Relaxed crystal structures

LaBiAl2O6 (R3), relaxed in r2SCANh:
{"group": "R3", "cell": {"a": 5.358, "c": 13.124}, "sites": [["Bi", "3a", 0, 0, 0.03], ["La", "3a", 0, 0, 0.5124], ["Al", "3a", 0, 0, 0.2612], ["Al", "3a", 0, 0, 0.7568], ["O", "9b", 0.542, 0.0003, 0.0059], ["O", "9b", 0.9892, 0.4583, 0.5007]]}

CaBiAlTiO6 (Pc), relaxed in r2SCANh:
{"group": "Pn", "cell": {"a": 5.332, "b": 5.395, "c": 7.579, "beta": 89.99}, "sites": [["Bi", "2a", 0.995, 0.7908, 0.262], ["Ca", "2a", 0.0056, 0.7138, 0.7551], ["Ti", "2a", -0.0026, 0.2542, 0.0062], ["Al", "2a", -0.0024, 0.2513, 0.5047], ["O", "2a", 0.0654, 0.2345, 0.2562], ["O", "2a", 0.9275, 0.2661, 0.7498], ["O", "2a", 0.7047, 0.0371, 0.0354], ["O", "2a", 0.2885, 0.4671, 0.9675], ["O", "2a", 0.7164, 0.0356, 0.4651], ["O", "2a", 0.2818, 0.4604, 0.538]]}

Bi2Ti2O7 (P41), relaxed in r2SCANh:
{"group": "P4_1", "cell": {"a": 7.3, "c": 10.658}, "sites": [["Bi", "4a", 0.2534, 0.539, 0.15], ["Bi", "4a", 0.0428, 0.6964, 0.8535], ["Ti", "4a", 0.2462, 0.5067, 0.5992], ["Ti", "4a", 0.9932, 0.7706, 0.3677], ["O", "4a", 0.276, 0.7796, 0.0281], ["O", "4a", 0.243, 0.742, 0.6715], ["O", "4a", 0.2432, 0.7427, 0.2977], ["O", "4a", 0.4376, 0.5437, 0.4814], ["O", "4a", 0.0545, 0.9328, 0.4917], ["O", "4a", 0.5547, 0.058, -0.0116], ["O", "4a", 0.9509, 0.4579, -0.0176]]}

Bi2Zr2O7 (P212121), relaxed in r2SCAN:
{"group": "P2_12_12_1", "cell": {"a": 7.767, "b": 7.785, "c": 10.911}, "sites": [["Bi", "4a", 0.0588, 0.0299, 0.225], ["Bi", "4a", 0.2071, 0.3069, 0.5133], ["Zr", "4a", 0.004, 0.5129, 0.7538], ["Zr", "4a", 0.2449, 0.7513, 0.4874], ["O", "4a", 0.014, 0.2589, 0.6738], ["O", "4a", 0.0094, 0.2296, 0.0717], ["O", "4a", 0.0144, 0.805, 0.1161], ["O", "4a", 0.1829, 0.5457, 0.6146], ["O", "4a", 0.191, 0.4655, 0.8859], ["O", "4a", 0.1968, 0.9282, 0.6302], ["O", "4a", 0.2156, 0.0694, 0.8546]]}

Bi2Sn2O7 (P212121), relaxed in r2SCANh:
{"group": "P2_12_12_1", "cell": {"a": 7.592, "b": 7.59, "c": 10.663}, "sites": [["Bi", "4a", 0.0463, 0.0224, 0.2332], ["Bi", "4a", 0.2227, 0.2953, 0.5106], ["Sn", "4a", 0.0008, 0.5053, 0.751], ["Sn", "4a", 0.2484, 0.7498, 0.4931], ["O", "4a", 0.0138, 0.2549, 0.6741], ["O", "4a", 0.0051, 0.2343, 0.0743], ["O", "4a", 0.0115, 0.7861, 0.121], ["O", "4a", 0.19, 0.5444, 0.6161], ["O", "4a", 0.1926, 0.4634, 0.8827], ["O", "4a", 0.2026, 0.935, 0.6304], ["O", "4a", 0.2127, 0.059, 0.8623]]}

Bi2Ti2O7 (P32), relaxed in r2SCAN:
{"group": "P3_2", "cell": {"a": 7.41, "c": 18.037}, "sites": [["Bi", "3a", 0.6415, 0.609, 0.005], ["Bi", "3a", 0.3425, 0.4534, 0.1818], ["Bi", "3a", 0.8953, 0.5522, 0.1682], ["Bi", "3a", 0.7885, -0.0111, 0.1776], ["Ti", "3a", 0.3381, 0.0045, 0.1594], ["Ti", "3a", 0.1845, 0.6674, -0.0023], ["Ti", "3a", 0.6889, 0.1763, 0.0026], ["Ti", "3a", 0.161, 0.1575, -0.0021], ["O", "3a", 0.9953, 0.3243, 0.2217], ["O", "3a", 0.667, 0.6538, 0.1435], ["O", "3a", 0.8915, 0.1027, 0.0197], ["O", "3a", 0.7995, 0.9143, 0.301], ["O", "3a", 0.4431, 0.2458, 0.2254], ["O", "3a", 0.1979, 0.7507, 0.0997], ["O", "3a", 0.5945, 0.1161, 0.1026], ["O", "3a", 0.4768, 0.8796, 0.2232], ["O", "3a", 0.2745, 0.4786, 0.0146], ["O", "3a", 0.8037, 0.5235, 0.3047], ["O", "3a", 0.2315, 0.1448, 0.0998], ["O", "3a", 0.08, 0.856, 0.2218], ["O", "3a", 0.8711, 0.4718, 0.0189], ["O", "3a", 0.4178, 0.5339, 0.3037]]}

Bi2Ti2O7 (P32), relaxed in r2SCANh:
{"group": "P3_2", "cell": {"a": 7.385, "c": 18.052}, "sites": [["Bi", "3a", 0.6284, 0.6008, 0.005], ["Bi", "3a", 0.3449, 0.4653, 0.1827], ["Bi", "3a", 0.8917, 0.5547, 0.1694], ["Bi", "3a", 0.7915, -0.0061, 0.1778], ["Ti", "3a", 0.3373, 0.0074, 0.1561], ["Ti", "3a", 0.1707, 0.6596, -0.0032], ["Ti", "3a", 0.6829, 0.1701, -0.0004], ["Ti", "3a", 0.1541, 0.1535, -0.0036], ["O", "3a", 1.0029, 0.3369, 0.225], ["O", "3a", 0.672, 0.6661, 0.1474], ["O", "3a", 0.8844, 0.0953, 0.0162], ["O", "3a", 0.799, 0.9186, 0.2985], ["O", "3a", 0.443, 0.2501, 0.2213], ["O", "3a", 0.1951, 0.7485, 0.0971], ["O", "3a", 0.5896, 0.1172, 0.0983], ["O", "3a", 0.4769, 0.8814, 0.2196], ["O", "3a", 0.2681, 0.4736, 0.011], ["O", "3a", 0.8042, 0.5281, 0.301], ["O", "3a", 0.2262, 0.14, 0.0957], ["O", "3a", 0.0795, 0.859, 0.219], ["O", "3a", 0.8694, 0.4673, 0.0141], ["O", "3a", 0.4183, 0.5379, 0.301]]}

Bi2Ti2O7 (Cc), relaxed in r2SCAN:
{"group": "Cc", "cell": {"a": 12.882, "b": 7.342, "c": 14.743, "beta": 125.05}, "sites": [["Bi", "4a", 0.965, 0.0111, 0], ["Bi", "4a", 0.0212, 0.053, 0.2783], ["Bi", "4a", 0.2595, 0.2348, 0.228], ["Bi", "4a", 0.2166, 0.7246, 0.2346], ["Ti", "4a", 0.007, 0.504, 0.2614], ["Ti", "4a", -0.0053, 0.5049, 0.5003], ["Ti", "4a", 0.2506, 0.7599, 0.5003], ["Ti", "4a", 0.2552, 0.2526, 0.5167], ["O", "4a", 0.0999, 1.0101, 0.1808], ["O", "4a", 0.8528, 0.9979, 0.3002], ["O", "4a", 0.1249, 0.3074, 0.3528], ["O", "4a", 0.1314, 0.6971, 0.3453], ["O", "4a", 0.138, 0.3032, 0.0466], ["O", "4a", 0.1386, 0.6873, 0.0512], ["O", "4a", 0.4448, 0.0171, 0.3529], ["O", "4a", 0.8197, -0.0029, 0.0316], ["O", "4a", 0.8845, 0.3077, 0.4764], ["O", "4a", 0.8897, 0.7019, 0.4827], ["O", "4a", 0.8873, 0.297, 0.1717], ["O", "4a", 0.8731, 0.6796, 0.1628], ["O", "4a", 0.1936, 0.0075, 0.4693], ["O", "4a", 0.5755, 0.0067, 0.1689]]}

Bi2Ti2O7 (Cc), relaxed in r2SCANh:
{"group": "Cc", "cell": {"a": 12.903, "b": 7.307, "c": 14.663, "beta": 124.86}, "sites": [["Bi", "4a", 0.965, 0.0125, 0], ["Bi", "4a", 0.0199, 0.0555, 0.278], ["Bi", "4a", 0.2601, 0.2329, 0.2284], ["Bi", "4a", 0.2161, 0.725, 0.2353], ["Ti", "4a", 0.0084, 0.5051, 0.2629], ["Ti", "4a", -0.0042, 0.5032, 0.5019], ["Ti", "4a", 0.2522, 0.7598, 0.5015], ["Ti", "4a", 0.2559, 0.2521, 0.517], ["O", "4a", 0.0938, 0.0123, 0.1798], ["O", "4a", 0.8458, 0.996, 0.2976], ["O", "4a", 0.1266, 0.3063, 0.3527], ["O", "4a", 0.1335, 0.6963, 0.3466], ["O", "4a", 0.1409, 0.303, 0.0487], ["O", "4a", 0.1405, 0.6885, 0.0518], ["O", "4a", 0.4491, 0.016, 0.355], ["O", "4a", 0.8206, -0.0023, 0.0311], ["O", "4a", 0.8858, 0.3073, 0.4766], ["O", "4a", 0.8919, 0.7012, 0.4833], ["O", "4a", 0.8894, 0.2961, 0.1728], ["O", "4a", 0.8754, 0.6814, 0.1647], ["O", "4a", 0.1981, 0.007, 0.4716], ["O", "4a", 0.5754, 0.0098, 0.1686]]}

Bi2Ti2O7 (P31), relaxed in r2SCAN:
{"group": "P3_1", "cell": {"a": 7.405, "c": 18.052}, "sites": [["Bi", "3a", 0.2918, 0.345, 0.3383], ["Bi", "3a", 0.6808, 0.46, 0.1791], ["Bi", "3a", 0.224, 0.5494, 0.1702], ["Bi", "3a", 0.1221, 0.9954, 0.1788], ["Ti", "3a", 0.67, 0.0023, 0.1586], ["Ti", "3a", 0.8183, 0.8209, 0.3323], ["Ti", "3a", 0.8256, 0.3208, 0.334], ["Ti", "3a", 0.337, 0.8454, 0.3301], ["O", "3a", 0.3451, 0.3388, 0.2222], ["O", "3a", 0.0135, 0.6724, 0.1436], ["O", "3a", 0.5489, 0.1145, 0.3507], ["O", "3a", 0.1398, 0.9255, 0.3009], ["O", "3a", 0.7807, 0.2505, 0.2223], ["O", "3a", 0.5217, 0.7456, 0.099], ["O", "3a", 0.9157, 0.1084, 0.0992], ["O", "3a", 0.8079, 0.8801, 0.2223], ["O", "3a", 0.5413, 0.7299, 0.3511], ["O", "3a", 0.1408, 0.5257, 0.3041], ["O", "3a", 0.5511, 0.1379, 0.1003], ["O", "3a", 0.4146, 0.8533, 0.2226], ["O", "3a", 0.9357, 0.1319, 0.3478], ["O", "3a", 0.7604, 0.5414, 0.301]]}

Ba2BiTaO6 (C2/m), relaxed in r2SCANh:
{"group": "I2/m", "cell": {"a": 6.094, "b": 6.034, "c": 8.523, "beta": 90.41}, "sites": [["Ba", "4i", 0.5044, 0, 0.2489], ["Bi", "2a", 0, 0, 0], ["Ta", "2c", 0, 0, 0.5], ["O", "4i", 0.0627, 0, 0.2711], ["O", "8j", 0.2724, 0.2678, 0.9661]]}

Ca2BiNbO6 (P21/c), relaxed in r2SCAN:
{"group": "P2_1/n", "cell": {"a": 5.62, "b": 5.928, "c": 8.154, "beta": 89.72}, "sites": [["Ca", "4e", 0.985, 0.0567, 0.2422], ["Bi", "2c", 0, 0.5, 0], ["Nb", "2b", 0.5, 0, 0], ["O", "4e", 0.1239, 0.436, 0.2732], ["O", "4e", 0.6656, 0.2811, 0.0773], ["O", "4e", 0.7085, 0.3279, 0.4466]]}
